Relaxed structures from a DFT study of SiMe3(OH) adsorbed on bare NiAl(110)

They can include metastable forms and reference structures, such as a clean host or a free molecule. Learned potentials proposed many of the starting structures, and made any amorphous part.

A slab (Al32C3H10Ni32OSi), relaxed in r2SCAN+rVV10 with the first 32 atoms held:
79
Lattice="11.4299 0 0 -5.7149 8.0822 0 0 0 27" pbc="T T F"
Al 1.429 0 5
Al 4.286 0 5
Al 7.144 0 5
Al 10.001 0 5
Ni 0 2.021 5
Ni 2.857 2.021 5
Ni 5.715 2.021 5
Ni 8.572 2.021 5
Al -1.429 4.041 5
Al 1.429 4.041 5
Al 4.286 4.041 5
Al 7.144 4.041 5
Ni -2.857 6.062 5
Ni 0 6.062 5
Ni 2.857 6.062 5
Ni 5.715 6.062 5
Ni 0 0 7.021
Ni 2.857 0 7.021
Ni 5.715 0 7.021
Ni 8.572 0 7.021
Al -1.429 2.021 7.021
Al 1.429 2.021 7.021
Al 4.286 2.021 7.021
Al 7.144 2.021 7.021
Ni -2.857 4.041 7.021
Ni 0 4.041 7.021
Ni 2.857 4.041 7.021
Ni 5.715 4.041 7.021
Al -4.286 6.062 7.021
Al -1.429 6.062 7.021
Al 1.429 6.062 7.021
Al 4.286 6.062 7.021
Al 4.291 0.003 9.03
Al 7.143 0.001 9.042
Al 9.997 0.004 9.031
Ni 0.02 2.02 9.046
Ni 2.838 2.02 9.046
Ni 5.717 2.022 9.008
Ni 8.57 2.022 9.009
Al -1.43 4.04 9.036
Al 1.429 4.046 9.041
Al 4.287 4.039 9.037
Al 7.144 4.043 9.041
Ni -2.856 6.059 9.008
Ni -0.002 6.064 9.011
Ni 2.858 6.064 9.009
Ni 5.714 6.059 9.007
Al -4.286 8.079 9.041
Ni 5.714 0 10.945
Ni 8.574 0 10.946
Ni 11.418 -0.001 10.923
Ni -2.859 4.047 10.944
Ni 0 4.047 10.937
Ni 2.857 4.047 10.937
Ni 5.717 4.048 10.946
Ni -2.845 8.081 10.923
Al 4.301 2.024 11.114
Al 7.143 2.023 11.134
Al 9.986 2.026 11.114
Al -4.284 6.075 11.142
Al -1.431 6.065 11.134
Al 1.428 6.062 11.134
Al 4.288 6.065 11.131
Al 1.429 2.042 11.32
H 1.478 0.747 13.326
O 1.431 1.717 13.264
H -0.089 4.332 13.954
H 3.024 4.297 13.96
H -0.985 3.022 14.719
H 3.89 2.966 14.722
Si 1.447 2.583 14.753
C -0.079 3.628 14.791
C 2.998 3.592 14.795
H -0.126 4.204 15.719
H 3.058 4.164 15.725
H 0.539 0.621 15.96
H 2.309 0.599 15.959
C 1.432 1.245 16.043
H 1.438 1.678 17.046

A slab (Al32C3H10Ni32OSi), relaxed in r2SCAN+rVV10 with the first 32 atoms held:
79
Lattice="11.4299 0 0 -5.7149 8.0822 0 0 0 27" pbc="T T F"
Al 1.429 0 5
Al 4.286 0 5
Al 7.144 0 5
Al 10.001 0 5
Ni 0 2.021 5
Ni 2.857 2.021 5
Ni 5.715 2.021 5
Ni 8.572 2.021 5
Al -1.429 4.041 5
Al 1.429 4.041 5
Al 4.286 4.041 5
Al 7.144 4.041 5
Ni -2.857 6.062 5
Ni 0 6.062 5
Ni 2.857 6.062 5
Ni 5.715 6.062 5
Ni 0 0 7.021
Ni 2.857 0 7.021
Ni 5.715 0 7.021
Ni 8.572 0 7.021
Al -1.429 2.021 7.021
Al 1.429 2.021 7.021
Al 4.286 2.021 7.021
Al 7.144 2.021 7.021
Ni -2.857 4.041 7.021
Ni 0 4.041 7.021
Ni 2.857 4.041 7.021
Ni 5.715 4.041 7.021
Al -4.286 6.062 7.021
Al -1.429 6.062 7.021
Al 1.429 6.062 7.021
Al 4.286 6.062 7.021
Al 1.424 0.003 9.03
Al 7.149 0.003 9.03
Al 10.001 0 9.042
Ni -0.002 2.022 9.009
Ni 2.877 2.02 9.046
Ni 5.696 2.02 9.045
Ni 8.574 2.022 9.009
Al -1.428 4.043 9.042
Al 1.428 4.04 9.036
Al 4.286 4.046 9.04
Al 7.145 4.039 9.037
Ni -2.859 6.059 9.007
Ni 0.002 6.059 9.008
Ni 2.856 6.063 9.011
Ni 5.716 6.064 9.009
Al -1.428 8.079 9.041
Ni 0.001 0 10.946
Ni 8.572 0 10.946
Ni -2.855 4.048 10.946
Ni -0.001 4.047 10.945
Ni 2.858 4.047 10.937
Ni 5.714 4.046 10.937
Ni -2.87 8.08 10.922
Ni 0.013 8.081 10.923
Al -1.429 2.023 11.134
Al 1.413 2.026 11.115
Al 7.159 2.023 11.113
Al -4.285 6.064 11.131
Al -1.427 6.074 11.141
Al 1.426 6.065 11.135
Al 4.287 6.062 11.134
Al 4.286 2.042 11.318
H 4.302 0.737 13.315
O 4.274 1.708 13.261
H 6.073 4.144 13.989
H 2.974 4.434 13.955
H 6.817 2.735 14.742
H 1.965 3.202 14.708
Si 4.351 2.56 14.756
C 5.981 3.435 14.817
C 2.918 3.729 14.788
H 2.915 4.303 15.719
H 6.085 3.99 15.753
H 3.271 0.675 15.943
H 5.033 0.501 15.953
C 4.214 1.22 16.036
H 4.252 1.644 17.042

A slab (Al32C3H10Ni32OSi), relaxed in r2SCAN+rVV10 with the first 32 atoms held:
79
Lattice="11.4299 0 0 -5.7149 8.0822 0 0 0 27" pbc="T T F"
Al 1.429 0 5
Al 4.286 0 5
Al 7.144 0 5
Al 10.001 0 5
Ni 0 2.021 5
Ni 2.857 2.021 5
Ni 5.715 2.021 5
Ni 8.572 2.021 5
Al -1.429 4.041 5
Al 1.429 4.041 5
Al 4.286 4.041 5
Al 7.144 4.041 5
Ni -2.857 6.062 5
Ni 0 6.062 5
Ni 2.857 6.062 5
Ni 5.715 6.062 5
Ni 0 0 7.021
Ni 2.857 0 7.021
Ni 5.715 0 7.021
Ni 8.572 0 7.021
Al -1.429 2.021 7.021
Al 1.429 2.021 7.021
Al 4.286 2.021 7.021
Al 7.144 2.021 7.021
Ni -2.857 4.041 7.021
Ni 0 4.041 7.021
Ni 2.857 4.041 7.021
Ni 5.715 4.041 7.021
Al -4.286 6.062 7.021
Al -1.429 6.062 7.021
Al 1.429 6.062 7.021
Al 4.286 6.062 7.021
Al 4.287 0.002 9.041
Al 10.001 0.005 9.04
Ni 0.001 2.022 9.008
Ni 2.857 2.018 9.007
Ni 5.717 2.018 9.008
Ni 8.571 2.022 9.011
Al -1.429 4.042 9.042
Al 1.424 4.045 9.03
Al 4.287 4.037 9.041
Al 7.149 4.044 9.03
Ni -2.856 6.063 9.008
Ni -0.002 6.063 9.009
Ni 2.877 6.061 9.046
Ni 5.696 6.061 9.045
Al -4.285 8.08 9.037
Al 1.428 8.081 9.036
Ni 0 0.005 10.937
Ni 2.86 0.007 10.945
Ni 5.714 0.006 10.945
Ni 8.573 0.006 10.937
Ni -2.858 4.041 10.946
Ni 0.002 4.042 10.946
Ni 2.845 4.039 10.922
Ni 5.728 4.04 10.923
Al -1.427 2.021 11.133
Al 1.431 2.024 11.131
Al 4.288 2.034 11.141
Al 7.141 2.024 11.136
Al -4.271 6.064 11.113
Al -1.429 6.064 11.134
Al 1.414 6.067 11.115
Al 4.286 6.083 11.319
H 4.299 4.777 13.314
O 4.273 5.749 13.261
H 0.417 0.057 13.993
H 8.753 0.423 13.957
H -4.59 6.711 14.746
H 2 7.295 14.705
Si 4.37 6.597 14.757
C 6.021 7.432 14.82
C 2.965 7.8 14.789
H 8.689 0.29 15.72
H -5.291 7.984 15.757
H 3.244 4.739 15.941
H 5.001 4.521 15.955
C 4.199 5.26 16.037
H 4.246 5.683 17.043

A slab (Al32C3H10Ni32OSi), relaxed in r2SCAN+rVV10 with the first 32 atoms held:
79
Lattice="11.4299 0 0 -5.7149 8.0822 0 0 0 27" pbc="T T F"
Al 1.429 0 5
Al 4.286 0 5
Al 7.144 0 5
Al 10.001 0 5
Ni 0 2.021 5
Ni 2.857 2.021 5
Ni 5.715 2.021 5
Ni 8.572 2.021 5
Al -1.429 4.041 5
Al 1.429 4.041 5
Al 4.286 4.041 5
Al 7.144 4.041 5
Ni -2.857 6.062 5
Ni 0 6.062 5
Ni 2.857 6.062 5
Ni 5.715 6.062 5
Ni 0 0 7.021
Ni 2.857 0 7.021
Ni 5.715 0 7.021
Ni 8.572 0 7.021
Al -1.429 2.021 7.021
Al 1.429 2.021 7.021
Al 4.286 2.021 7.021
Al 7.144 2.021 7.021
Ni -2.857 4.041 7.021
Ni 0 4.041 7.021
Ni 2.857 4.041 7.021
Ni 5.715 4.041 7.021
Al -4.286 6.062 7.021
Al -1.429 6.062 7.021
Al 1.429 6.062 7.021
Al 4.286 6.062 7.021
Al 4.287 0.002 9.041
Al 10.001 0.005 9.04
Ni 0.001 2.022 9.009
Ni 2.857 2.018 9.007
Ni 5.717 2.018 9.008
Ni 8.571 2.022 9.011
Al -1.429 4.042 9.043
Al 1.424 4.045 9.03
Al 4.287 4.038 9.041
Al 7.149 4.044 9.03
Ni -2.856 6.064 9.009
Ni -0.002 6.063 9.008
Ni 2.877 6.061 9.046
Ni 5.696 6.061 9.046
Al -4.285 8.08 9.037
Al 1.428 8.081 9.036
Ni -0.001 0.006 10.937
Ni 2.86 0.007 10.946
Ni 5.713 0.006 10.944
Ni 8.572 0.006 10.937
Ni -2.859 4.041 10.945
Ni 0.001 4.041 10.947
Ni 2.845 4.04 10.922
Ni 5.728 4.04 10.922
Al -1.43 2.021 11.134
Al 1.431 2.024 11.131
Al 4.288 2.034 11.141
Al 7.141 2.024 11.135
Al -4.271 6.065 11.114
Al -1.429 6.064 11.134
Al 1.413 6.067 11.114
Al 4.286 6.083 11.318
H 4.32 4.783 13.32
O 4.285 5.753 13.261
H 0.158 0.248 13.967
H 8.476 0.282 13.962
H -4.691 6.996 14.725
H 1.864 7.052 14.723
Si 4.297 6.613 14.754
C 5.846 7.622 14.8
C 2.77 7.657 14.797
H 0.191 0.11 15.732
H 8.44 0.148 15.727
H 3.387 4.645 15.951
H 5.158 4.622 15.95
C 4.281 5.268 16.037
H 4.287 5.696 17.043

A slab (Al32C3H10Ni32OSi), relaxed in rev-vdW-DF2 with the first 32 atoms held:
79
Lattice="11.5225 0 0 -5.7612 8.1476 0 0 0 27.2187" pbc="T T F"
Al 1.441 0 5.04
Al 4.321 0 5.04
Al 7.202 0 5.04
Al 10.082 0 5.04
Ni 0 2.037 5.04
Ni 2.88 2.037 5.04
Ni 5.761 2.037 5.04
Ni 8.641 2.037 5.04
Al -1.441 4.074 5.04
Al 1.441 4.074 5.04
Al 4.321 4.074 5.04
Al 7.202 4.074 5.04
Ni -2.88 6.111 5.04
Ni 0 6.111 5.04
Ni 2.88 6.111 5.04
Ni 5.761 6.111 5.04
Ni 0 0 7.078
Ni 2.88 0 7.078
Ni 5.761 0 7.078
Ni 8.641 0 7.078
Al -1.441 2.037 7.078
Al 1.441 2.037 7.078
Al 4.321 2.037 7.078
Al 7.202 2.037 7.078
Ni -2.88 4.074 7.078
Ni 0 4.074 7.078
Ni 2.88 4.074 7.078
Ni 5.761 4.074 7.078
Al -4.321 6.111 7.078
Al -1.441 6.111 7.078
Al 1.441 6.111 7.078
Al 4.321 6.111 7.078
Al 4.322 0.002 9.118
Al 10.082 0.003 9.114
Ni 0 2.037 9.078
Ni 2.88 2.035 9.076
Ni 5.763 2.035 9.078
Ni 8.641 2.037 9.081
Al -1.441 4.074 9.119
Al 1.434 4.076 9.107
Al 4.321 4.072 9.116
Al 7.208 4.076 9.106
Ni -2.878 6.112 9.078
Ni -0.002 6.112 9.078
Ni 2.897 6.109 9.112
Ni 5.745 6.109 9.112
Al -4.319 8.145 9.112
Al 1.438 8.146 9.112
Ni -0.001 0.006 11.027
Ni 2.883 0.006 11.04
Ni 5.759 0.005 11.039
Ni 8.643 0.005 11.028
Ni -2.88 4.074 11.04
Ni 0 4.073 11.041
Ni 2.871 4.07 11.015
Ni 5.773 4.069 11.015
Al 1.441 2.039 11.231
Al 4.323 2.048 11.243
Al 7.2 2.039 11.234
Al 10.081 2.036 11.236
Al -4.308 6.113 11.212
Al -1.441 6.113 11.236
Al 1.428 6.115 11.214
Al 4.32 6.134 11.407
H 4.397 4.801 13.41
O 4.337 5.782 13.371
H 0.145 0.235 14.066
H 8.525 0.212 14.087
H -4.719 7.066 14.85
Si 4.352 6.637 14.882
H 1.897 7.032 14.889
C 2.8 7.66 14.938
C 5.892 7.681 14.915
H 0.177 0.121 15.846
H 8.522 0.102 15.868
H 3.487 4.637 16.091
H 5.271 4.649 16.069
C 4.376 5.282 16.168
H 4.386 5.714 17.181

A slab (Al32C3H10Ni32OSi), relaxed in vdW-DF2 with the first 32 atoms held:
79
Lattice="11.7522 0 0 -5.8761 8.3101 0 0 0 27.7614" pbc="T T F"
Al 1.469 0 5.141
Al 4.407 0 5.141
Al 7.346 0 5.141
Al 10.283 0 5.141
Ni 0 2.078 5.141
Ni 2.938 2.078 5.141
Ni 5.876 2.078 5.141
Ni 8.814 2.078 5.141
Al -1.469 4.155 5.141
Al 1.469 4.155 5.141
Al 4.407 4.155 5.141
Al 7.346 4.155 5.141
Ni -2.938 6.233 5.141
Ni 0 6.233 5.141
Ni 2.938 6.233 5.141
Ni 5.876 6.233 5.141
Ni 0 0 7.219
Ni 2.938 0 7.219
Ni 5.876 0 7.219
Ni 8.814 0 7.219
Al -1.469 2.078 7.219
Al 1.469 2.078 7.219
Al 4.407 2.078 7.219
Al 7.346 2.078 7.219
Ni -2.938 4.155 7.219
Ni 0 4.155 7.219
Ni 2.938 4.155 7.219
Ni 5.876 4.155 7.219
Al -4.407 6.233 7.219
Al -1.469 6.233 7.219
Al 1.469 6.233 7.219
Al 4.407 6.233 7.219
Ni 0 2.078 9.249
Ni 2.938 2.075 9.248
Ni 5.877 2.076 9.249
Ni -2.938 6.234 9.25
Al 4.408 0.001 9.312
Al 10.283 0.002 9.304
Ni 8.814 2.077 9.252
Al -1.469 4.156 9.312
Al 1.465 4.157 9.303
Al 4.408 4.154 9.306
Al 7.35 4.156 9.302
Ni 0 6.234 9.25
Ni 2.951 6.231 9.272
Ni 5.863 6.232 9.272
Al -4.406 8.308 9.308
Al 1.468 8.309 9.307
Ni 2.939 0.005 11.28
Ni 5.876 0.004 11.279
Ni 8.827 0.001 11.269
Ni 11.74 0.001 11.269
Ni -2.938 4.155 11.28
Ni 0.001 4.155 11.281
Ni 2.941 4.155 11.257
Ni 5.874 4.154 11.257
Al -4.399 6.234 11.44
Al 1.462 6.236 11.443
Al -1.469 2.079 11.468
Al 1.47 2.08 11.46
Al 4.409 2.086 11.475
Al 7.344 2.079 11.462
Al -1.469 6.235 11.469
Al 4.407 6.256 11.69
O 4.414 5.932 13.728
H 4.463 4.957 13.794
H 0.218 0.194 14.479
H 8.817 0.309 14.467
Si 4.449 6.801 15.247
H -4.833 7.136 15.228
H 2.01 7.317 15.209
C 6.044 7.786 15.303
C 2.931 7.901 15.29
H 0.237 0.033 16.243
H 8.773 0.152 16.23
H 5.26 4.786 16.484
H 3.49 4.851 16.483
C 4.398 5.455 16.563
H 4.414 5.897 17.563
